Relaxed structures from a DFT study of these cases:
- Ta (Im-3m)
- pseudomorphic Ta on Fe(100)

They can include metastable forms and reference structures, such as a clean host or a free molecule. Learned potentials proposed many of the starting structures, and made any amorphous part.

Whole layers (Fe10Ta, net moment 26.7 μB), relaxed in r2SCAN+rVV10 with the first 2 atoms held:
11
Lattice="2.8548 0 0 0 2.8548 0 0 0 34.8" pbc="T T F"
Fe 0 0 2
Fe 1.427 1.427 3.427
Fe 0 0 4.867
Fe 1.427 1.427 6.296
Fe 0 0 7.721
Fe 1.427 1.427 9.147
Fe 0 0 10.573
Fe 1.427 1.427 11.997
Fe 0 0 13.445
Fe 1.427 1.427 14.844
Ta 0 0 16.518

Whole layers (Fe10Ta, net moment 21.9 μB), relaxed in PBEsol with the first 2 atoms held:
11
Lattice="2.7866 0 0 0 2.7866 0 0 0 33.9686" pbc="T T F"
Fe 0 0 1.952
Fe 1.393 1.393 3.346
Fe 0 0 4.765
Fe 1.393 1.393 6.154
Fe 0 0 7.548
Fe 1.393 1.393 8.942
Fe 0 0 10.34
Fe 1.393 1.393 11.711
Fe 0 0 13.13
Fe 1.393 1.393 14.506
Ta 0 0 16.18

Whole layers (Fe10Ta, net moment 22.5 μB), relaxed in rev-vdW-DF2 with the first 2 atoms held:
11
Lattice="2.8129 0 0 0 2.8129 0 0 0 34.2891" pbc="T T F"
Fe 0 0 1.971
Fe 1.406 1.406 3.377
Fe 0 0 4.816
Fe 1.406 1.406 6.225
Fe 0 0 7.63
Fe 1.406 1.406 9.037
Fe 0 0 10.448
Fe 1.406 1.406 11.833
Fe 0 0 13.27
Fe 1.406 1.406 14.662
Ta 0 0 16.335

Whole layers (Fe10Ta, net moment 23.9 μB), relaxed in RPBE with the first 2 atoms held:
11
Lattice="2.8608 0 0 0 2.8608 0 0 0 34.8731" pbc="T T F"
Fe 0 0 2.004
Fe 1.43 1.43 3.435
Fe 0 0 4.911
Fe 1.43 1.43 6.361
Fe 0 0 7.797
Fe 1.43 1.43 9.234
Fe 0 0 10.671
Fe 1.43 1.43 12.091
Fe 0 0 13.562
Fe 1.43 1.43 14.985
Ta 0 0 16.659

Whole layers (Fe10Ta2, net moment 21.5 μB), relaxed in PBEsol with the first 2 atoms held:
12
Lattice="2.7866 0 0 0 2.7866 0 0 0 33.9686" pbc="T T F"
Fe 0 0 1.952
Fe 1.393 1.393 3.346
Fe 0 0 4.763
Fe 1.393 1.393 6.156
Fe 0 0 7.545
Fe 1.393 1.393 8.939
Fe 0 0 10.338
Fe 1.393 1.393 11.71
Fe 0 0 13.128
Fe 1.393 1.393 14.465
Ta 0 0 16.266
Ta 1.393 1.393 18.467

Whole layers (Fe10Ta2, net moment 22.2 μB), relaxed in rev-vdW-DF2 with the first 2 atoms held:
12
Lattice="2.8129 0 0 0 2.8129 0 0 0 34.2891" pbc="T T F"
Fe 0 0 1.971
Fe 1.406 1.406 3.377
Fe 0 0 4.812
Fe 1.406 1.406 6.223
Fe 0 0 7.623
Fe 1.406 1.406 9.03
Fe 0 0 10.439
Fe 1.406 1.406 11.825
Fe 0 0 13.259
Fe 1.406 1.406 14.617
Ta 0 0 16.408
Ta 1.406 1.406 18.61

Whole layers (Fe10Ta2, net moment 23.6 μB), relaxed in RPBE with the first 2 atoms held:
12
Lattice="2.8608 0 0 0 2.8608 0 0 0 34.8731" pbc="T T F"
Fe 0 0 2.004
Fe 1.43 1.43 3.435
Fe 0 0 4.91
Fe 1.43 1.43 6.359
Fe 0 0 7.794
Fe 1.43 1.43 9.23
Fe 0 0 10.663
Fe 1.43 1.43 12.091
Fe 0 0 13.561
Fe 1.43 1.43 14.962
Ta 0 0 16.754
Ta 1.43 1.43 18.94

Whole layers (Fe10Ta2, net moment 26.3 μB), relaxed in r2SCAN+rVV10 with the first 2 atoms held:
12
Lattice="2.8548 0 0 0 2.8548 0 0 0 34.8" pbc="T T F"
Fe 0 0 2
Fe 1.427 1.427 3.427
Fe 0 0 4.869
Fe 1.427 1.427 6.3
Fe 0 0 7.729
Fe 1.427 1.427 9.156
Fe 0 0 10.583
Fe 1.427 1.427 12.01
Fe 0 0 13.457
Fe 1.427 1.427 14.844
Ta 0 0 16.593
Ta 1.427 1.427 18.72

Whole layers (Fe10Ta3, net moment 21.6 μB), relaxed in PBEsol with the first 2 atoms held:
13
Lattice="2.7866 0 0 0 2.7866 0 0 0 33.9686" pbc="T T F"
Fe 0 0 1.952
Fe 1.393 1.393 3.346
Fe 0 0 4.764
Fe 1.393 1.393 6.155
Fe 0 0 7.545
Fe 1.393 1.393 8.939
Fe 0 0 10.336
Fe 1.393 1.393 11.707
Fe 0 0 13.123
Fe 1.393 1.393 14.475
Ta 0 0 16.223
Ta 1.393 1.393 18.582
Ta 0 0 20.804

Whole layers (Fe10Ta3, net moment 22.2 μB), relaxed in rev-vdW-DF2 with the first 2 atoms held:
13
Lattice="2.8129 0 0 0 2.8129 0 0 0 34.2891" pbc="T T F"
Fe 0 0 1.971
Fe 1.406 1.406 3.377
Fe 0 0 4.814
Fe 1.406 1.406 6.225
Fe 0 0 7.626
Fe 1.406 1.406 9.034
Fe 0 0 10.441
Fe 1.406 1.406 11.825
Fe 0 0 13.256
Fe 1.406 1.406 14.625
Ta 0 0 16.367
Ta 1.406 1.406 18.727
Ta 0 0 20.951

Whole layers (Fe10Ta3, net moment 23.6 μB), relaxed in RPBE with the first 2 atoms held:
13
Lattice="2.8608 0 0 0 2.8608 0 0 0 34.8731" pbc="T T F"
Fe 0 0 2.004
Fe 1.43 1.43 3.435
Fe 0 0 4.91
Fe 1.43 1.43 6.359
Fe 0 0 7.794
Fe 1.43 1.43 9.23
Fe 0 0 10.662
Fe 1.43 1.43 12.082
Fe 0 0 13.548
Fe 1.43 1.43 14.954
Ta 0 0 16.698
Ta 1.43 1.43 19.059
Ta 0 0 21.265

Whole layers (Fe10Ta3, net moment 26.7 μB), relaxed in r2SCAN+rVV10 with the first 2 atoms held:
13
Lattice="2.8548 0 0 0 2.8548 0 0 0 34.8" pbc="T T F"
Fe 0 0 2
Fe 1.427 1.427 3.427
Fe 0 0 4.869
Fe 1.427 1.427 6.299
Fe 0 0 7.727
Fe 1.427 1.427 9.154
Fe 0 0 10.58
Fe 1.427 1.427 12.007
Fe 0 0 13.457
Fe 1.427 1.427 14.841
Ta 0 0 16.593
Ta 1.427 1.427 18.885
Ta 0 0 21.035

Whole layers (Fe10Ta, net moment 20.7 μB), relaxed in r2SCAN+rVV10 with the first 2 atoms held:
11
Lattice="2.8548 0 0 0 2.8548 0 0 0 34.8" pbc="T T F"
Fe 0 0 2
Fe 1.427 1.427 3.427
Fe 0 0 4.861
Fe 1.427 1.427 6.287
Fe 0 0 7.712
Fe 1.427 1.427 9.13
Fe 0 0 10.555
Fe 1.427 1.427 12.004
Fe 0 0 13.373
Ta 1.427 1.427 15.113
Fe 0 0 16.922

Whole layers (Fe10Ta, net moment 21.2 μB), relaxed in r2SCAN+rVV10 with the first 2 atoms held:
11
Lattice="2.8548 0 0 0 2.8548 0 0 0 34.8" pbc="T T F"
Fe 0 0 2
Fe 1.427 1.427 3.427
Fe 0.001 0 4.862
Fe 1.429 1.428 6.29
Fe 0.002 0.001 7.716
Fe 1.43 1.429 9.134
Fe 0.004 0.003 10.563
Fe 1.435 1.432 12.005
Fe 0.016 0.007 13.378
Ta 1.462 1.438 15.157
Fe 0.282 0.028 16.936

Whole layers (Fe10Ta, net moment 17 μB), relaxed in PBEsol with the first 2 atoms held:
11
Lattice="2.7866 0 0 0 2.7866 0 0 0 33.9686" pbc="T T F"
Fe 0 0 1.952
Fe 1.393 1.393 3.346
Fe 0 0 4.761
Fe 1.393 1.393 6.156
Fe 0 0 7.538
Fe 1.393 1.393 8.945
Fe 0 0 10.311
Fe 1.393 1.393 11.738
Fe 2.786 0 13.081
Ta 1.392 1.394 14.841
Fe 2.782 0.001 16.636

Whole layers (Fe10Ta, net moment 17.7 μB), relaxed in rev-vdW-DF2 with the first 2 atoms held:
11
Lattice="2.8129 0 0 0 2.8129 0 0 0 34.2891" pbc="T T F"
Fe 0 0 1.971
Fe 1.406 1.406 3.377
Fe 0 0 4.815
Fe 1.407 1.407 6.226
Fe 0.001 0 7.622
Fe 1.407 1.407 9.04
Fe 0.001 0 10.421
Fe 1.408 1.407 11.861
Fe 0.003 0.001 13.222
Ta 1.423 1.409 14.986
Fe 0.201 0.025 16.778

Whole layers (Fe10Ta, net moment 19 μB), relaxed in RPBE with the first 2 atoms held:
11
Lattice="2.8608 0 0 0 2.8608 0 0 0 34.8731" pbc="T T F"
Fe 0 0 2.004
Fe 1.43 1.43 3.435
Fe 0 0 4.912
Fe 1.43 1.43 6.359
Fe 2.86 2.86 7.796
Fe 1.429 1.43 9.233
Fe 2.859 2.86 10.657
Fe 1.429 1.431 12.126
Fe 0.001 0.003 13.523
Ta 1.44 1.443 15.301
Fe 0.162 0.164 17.104

Whole layers (Fe10Ta, net moment 21.2 μB), relaxed in r2SCAN+rVV10 with the first 2 atoms held:
11
Lattice="2.8548 0 0 0 2.8548 0 0 0 34.8" pbc="T T F"
Fe 0 0 2
Fe 1.427 1.427 3.427
Fe 2.854 0 4.862
Fe 1.426 1.427 6.291
Fe 2.853 0 7.717
Fe 1.425 1.428 9.135
Fe 2.851 0 10.565
Fe 1.421 1.428 12.007
Fe 2.84 0.001 13.38
Ta 1.395 1.428 15.16
Fe 2.575 0.005 16.938

Whole layers (Fe10Ta, net moment 21.2 μB), relaxed in r2SCAN+rVV10 with the first 2 atoms held:
11
Lattice="2.8548 0 0 0 2.8548 0 0 0 34.8" pbc="T T F"
Fe 0 0 2
Fe 1.427 1.427 3.427
Fe 0 0 4.862
Fe 1.427 1.428 6.291
Fe 2.854 0.001 7.716
Fe 1.427 1.429 9.135
Fe 2.854 0.003 10.564
Fe 1.426 1.432 12.006
Fe 2.854 0.013 13.379
Ta 1.426 1.459 15.158
Fe 0.002 0.28 16.937
